Relaxed crystal structures

YSc3O6 (Ia-3), relaxed in PBE0:
{"group": "Ia-3", "cell": {"a": 10.018}, "sites": [["Y", "8b", 0.25, 0.25, 0.25], ["Sc", "24d", 0.9694, 0, 0.25], ["O", "48e", 0.3979, 0.1479, 0.382]]}
